Relaxed structures: I4/mmm SrGa4(112) on R-3m CaCN2(01-12)

3 cells of SrGa4(112) on 6 of CaCN2(01-12), with [1-10] along [20-2-1]; the film is strained by +4.9% and −2.1% in the plane and −0.6% along its normal. The learned potential PET-MAD placed the film on the substrate, for up to three pairs of terminations. DFT then relaxed up to 6 Å on each side of the interface, with the rest of the substrate held and the rest of the film rigid, and the same atoms of each slab alone.

The interface (42 C, 42 Ca, 60 Ga, 84 N and 15 Sr atoms), relaxed in r2SCAN+rVV10:
243
Lattice="3.6669 5.3789 0 -14.6676 10.7578 0 0 0 46.08" pbc="T T F"
N -1.832 1.681 6.907
N -9.166 7.06 6.907
N -5.499 7.06 6.907
N -1.832 7.06 6.907
N -12.832 12.439 6.907
N -9.166 12.439 6.907
Ca -3.663 3.148 7.349
Ca 0.003 3.148 7.349
C -5.498 5.9 7.272
C -1.831 5.9 7.272
C 1.836 5.9 7.272
Ca -10.997 8.527 7.349
Ca -7.33 8.527 7.349
Ca -3.664 8.527 7.349
C -12.832 11.279 7.272
C -9.165 11.279 7.272
C -5.498 11.279 7.272
Ca -10.997 13.906 7.349
N -5.497 4.724 7.662
N -1.83 4.724 7.662
N 1.837 4.724 7.662
N -12.831 10.103 7.662
N -9.164 10.103 7.662
N -5.497 10.103 7.662
N -3.667 2.965 9.749
N 0 2.965 9.749
N -11.001 8.344 9.749
N -7.334 8.344 9.749
N -3.667 8.344 9.749
N -11.001 13.723 9.749
C 0 1.831 10.21
Ca -5.499 4.524 10.169
Ca -1.832 4.524 10.169
Ca 1.835 4.524 10.169
C -7.334 7.21 10.21
C -3.667 7.209 10.21
C 0 7.21 10.21
Ca -12.832 9.903 10.169
Ca -9.166 9.903 10.169
Ca -5.499 9.903 10.169
C -11.001 12.588 10.21
C -7.334 12.588 10.21
N 0.001 0.696 10.671
N -7.333 6.075 10.671
N -3.666 6.075 10.671
N 0.001 6.075 10.671
N -11 11.454 10.671
N -7.333 11.454 10.671
N -5.5 4.2 12.63
N -1.833 4.2 12.63
N 1.833 4.2 12.63
N -12.834 9.579 12.63
N -9.167 9.579 12.63
N -5.5 9.579 12.63
Ca 0 0.379 13.114
C -1.834 3.069 13.114
C 1.834 3.069 13.114
Ca -7.334 5.758 13.114
Ca -3.667 5.758 13.114
Ca 0 5.758 13.114
C -9.167 8.448 13.114
C -5.5 8.448 13.114
C -1.834 8.448 13.114
Ca -11.001 11.137 13.114
Ca -7.334 11.137 13.114
C -9.167 13.826 13.114
N -1.834 1.938 13.598
N -9.167 7.317 13.598
N -5.5 7.317 13.598
N -1.833 7.317 13.598
N -12.834 12.696 13.598
N -9.167 12.696 13.598
N 0 0.071 15.549
N -7.334 5.449 15.549
N -3.667 5.449 15.549
N 0 5.449 15.549
N -11.001 10.828 15.549
N -7.334 10.828 15.549
Ca -1.834 1.629 16.033
C -3.667 4.319 16.033
C 0 4.319 16.033
Ca -9.167 7.008 16.033
Ca -5.5 7.008 16.033
Ca -1.834 7.008 16.033
C -11.001 9.697 16.033
C -7.334 9.697 16.033
C -3.667 9.697 16.033
Ca -12.834 12.387 16.033
Ca -9.167 12.387 16.033
C -11.001 15.076 16.033
N -3.667 3.188 16.517
N 0 3.188 16.517
N -11.001 8.567 16.517
N -7.334 8.567 16.517
N -3.667 8.567 16.517
N -11.001 13.946 16.517
N -5.5 6.699 18.468
N -1.833 6.699 18.468
N 1.833 6.699 18.468
N -12.834 12.078 18.468
N -9.167 12.078 18.468
N -5.5 12.078 18.468
Ca -3.667 2.879 18.952
Ca 0 2.879 18.952
C -5.5 5.569 18.952
C -1.834 5.569 18.952
C 1.833 5.569 18.952
Ca -11.001 8.258 18.952
Ca -7.334 8.258 18.952
Ca -3.667 8.258 18.952
C -12.834 10.947 18.952
C -9.167 10.947 18.952
C -5.5 10.947 18.952
Ca -11.001 13.637 18.952
N -5.5 4.438 19.436
N -1.834 4.438 19.436
N 1.833 4.438 19.436
N -12.834 9.817 19.436
N -9.167 9.817 19.436
N -5.5 9.817 19.436
N 0.033 2.555 21.367
N -3.7 7.938 21.38
N -0.007 7.933 21.359
N -7.346 8.018 21.396
N -7.347 13.342 21.445
N -10.943 13.387 21.401
Ca -5.521 4.109 21.833
Ca -1.831 4.08 21.808
Ca 1.848 4.151 21.834
C -3.677 6.783 21.795
C -0.013 6.785 21.789
C -7.323 6.858 21.802
C 0.006 1.442 21.884
Ca -5.5 9.547 21.888
Ca -12.795 9.618 21.861
C -7.375 12.21 21.926
C -10.926 12.27 21.906
Ca -9.173 9.494 21.954
N -3.656 5.627 22.207
N -0.012 5.639 22.223
N -7.299 5.706 22.215
N -0.019 0.328 22.398
N -7.398 11.079 22.405
N -10.921 11.155 22.427
N 1.767 3.96 24.237
N -1.804 3.707 24.264
N -5.434 9.314 24.32
N -1.851 9.4 24.261
N -12.721 9.487 24.26
N -9.079 7.268 24.534
C -1.865 8.179 24.45
Ca -3.602 5.387 24.598
Ca -0.112 5.468 24.618
N -1.872 6.975 24.605
C 1.58 2.841 24.711
Ca -7.246 5.665 24.671
C -1.879 2.606 24.781
C -5.318 8.175 24.773
C -9.162 8.445 24.826
C -8.961 13.763 24.77
Ca 3.607 5.35 24.854
Ca -7.147 10.993 24.881
Ca -11.063 11.247 24.893
N -9.239 9.661 25.091
N -5.223 7.033 25.224
N -13.252 12.502 25.221
N -1.938 1.482 25.296
N -8.889 12.667 25.333
Ga 1.304 6.426 27.379
Ga -8.586 13.175 27.419
Ga -3.643 9.791 27.541
Sr 0.545 2.659 27.75
Ga -1.242 5.77 27.801
Sr -4.546 6.518 27.815
Ga -12.5 10.407 27.849
Ga -2.821 3.583 27.907
Ga -6.106 9.343 27.932
Sr -9.342 9.725 27.884
Ga -7.748 6.88 27.952
Ga -10.993 12.751 28.002
Ga -11.41 15.507 28.168
Ga -1.692 8.394 28.261
Ga -6.6 11.869 28.302
Ga -1.504 4.32 30.052
Ga -6.519 7.822 30.081
Ga -11.43 11.31 30.096
Ga -11.911 13.957 30.404
Ga -4.066 4.018 30.476
Ga -2.137 6.826 30.462
Ga -9.046 7.572 30.549
Ga -7.067 10.366 30.507
Ga -13.945 11.115 30.469
Sr 1.18 6.311 30.625
Sr -8.649 13.399 30.644
Sr -3.723 9.857 30.712
Ga 0.287 2.964 31.15
Ga -4.639 6.543 31.163
Ga -9.555 10.124 31.21
Ga -1.003 7.875 32.647
Ga -5.892 11.461 32.647
Ga -10.782 15.047 32.647
Ga -0.388 1.435 33.241
Ga -5.277 5.021 33.241
Ga -10.166 8.607 33.241
Ga 1.387 4.136 33.301
Sr -1.947 4.578 33.27
Ga -3.503 7.722 33.301
Sr -6.836 8.164 33.27
Ga -8.392 11.308 33.301
Sr -11.726 11.75 33.27
Ga 0.783 6.656 33.891
Ga -4.106 10.242 33.891
Ga -8.995 13.828 33.891
Ga 0.748 2.59 35.355
Ga -4.141 6.176 35.355
Ga -9.03 9.762 35.355
Sr -1.377 8.229 35.854
Sr -6.266 11.815 35.854
Sr -11.156 15.4 35.854
Ga -1.746 2.347 36.039
Ga 0.215 5.144 36
Ga -6.635 5.933 36.039
Ga -4.675 8.729 36
Ga -11.524 9.519 36.039
Ga -9.564 12.315 36
Ga -2.303 4.886 36.46
Ga -7.192 8.472 36.46
Ga -12.082 12.058 36.46
Ga 1.444 6.134 38.273
Ga -3.446 9.72 38.273
Ga -8.335 13.306 38.273
Ga -2.698 3.372 38.629
Ga -7.587 6.958 38.629
Ga -12.476 10.544 38.629
Sr 0.555 2.765 38.681
Ga -1.092 5.746 38.666
Sr -4.334 6.351 38.681
Ga -5.981 9.332 38.666
Sr -9.224 9.937 38.681
Ga -10.87 12.918 38.666
Ga -1.479 8.255 39.073
Ga -6.368 11.841 39.073
Ga -11.257 15.427 39.073

The strained slab of I4/mmm SrGa4(112) alone (60 Ga and 15 Sr atoms), relaxed in r2SCAN+rVV10:
75
Lattice="3.6669 5.3789 0 -14.6676 10.7578 0 0 0 25.6" pbc="T T F"
Ga 1.687 6.218 6.959
Ga -3.203 9.803 6.958
Ga -8.092 13.389 6.958
Sr 0.876 2.738 7.389
Ga -2.368 3.37 7.366
Ga -0.772 5.718 7.405
Sr -4.014 6.324 7.389
Ga -7.257 6.955 7.366
Ga -5.661 9.304 7.405
Sr -8.903 9.909 7.389
Ga -12.146 10.541 7.366
Ga -10.55 12.89 7.406
Ga -1.248 8.354 7.766
Ga -6.138 11.939 7.766
Ga -11.027 15.526 7.767
Ga -1.145 4.215 9.578
Ga -6.034 7.801 9.578
Ga -10.923 11.387 9.578
Ga -3.672 3.973 10.038
Ga -1.719 6.758 9.996
Ga -8.561 7.559 10.038
Ga -6.608 10.344 9.996
Ga -13.45 11.145 10.039
Ga -11.498 13.93 9.996
Sr 1.599 6.246 10.212
Sr -3.29 9.832 10.212
Sr -8.179 13.418 10.212
Ga 0.685 2.937 10.711
Ga -4.204 6.522 10.711
Ga -9.094 10.108 10.711
Ga -0.565 7.838 12.173
Ga -5.455 11.424 12.173
Ga -10.344 15.01 12.173
Ga 0.05 1.398 12.766
Ga 1.824 4.098 12.827
Sr -1.509 4.54 12.796
Ga -4.84 4.984 12.766
Ga -3.065 7.684 12.827
Sr -6.399 8.126 12.796
Ga -9.729 8.57 12.766
Ga -7.954 11.27 12.827
Sr -11.288 11.712 12.796
Ga 1.221 6.619 13.417
Ga -3.668 10.204 13.417
Ga -8.558 13.79 13.417
Ga 1.186 2.553 14.88
Ga -3.703 6.138 14.88
Ga -8.592 9.724 14.88
Sr -0.94 8.191 15.38
Sr -5.829 11.777 15.38
Sr -10.718 15.363 15.38
Ga 0.652 5.106 15.525
Ga -4.237 8.692 15.525
Ga -9.126 12.278 15.525
Ga -1.308 2.309 15.565
Ga -6.197 5.895 15.565
Ga -11.086 9.481 15.565
Ga -1.865 4.848 15.986
Ga -6.755 8.434 15.986
Ga -11.644 12.02 15.986
Ga 1.881 6.096 17.798
Ga -3.008 9.682 17.798
Ga -7.897 13.268 17.798
Sr 0.993 2.727 18.206
Ga -2.26 3.335 18.154
Ga -0.654 5.708 18.191
Sr -3.897 6.313 18.206
Ga -7.149 6.921 18.154
Ga -5.544 9.294 18.191
Sr -8.786 9.899 18.206
Ga -12.038 10.507 18.154
Ga -10.433 12.88 18.191
Ga -1.041 8.217 18.599
Ga -5.93 11.803 18.599
Ga -10.819 15.389 18.599
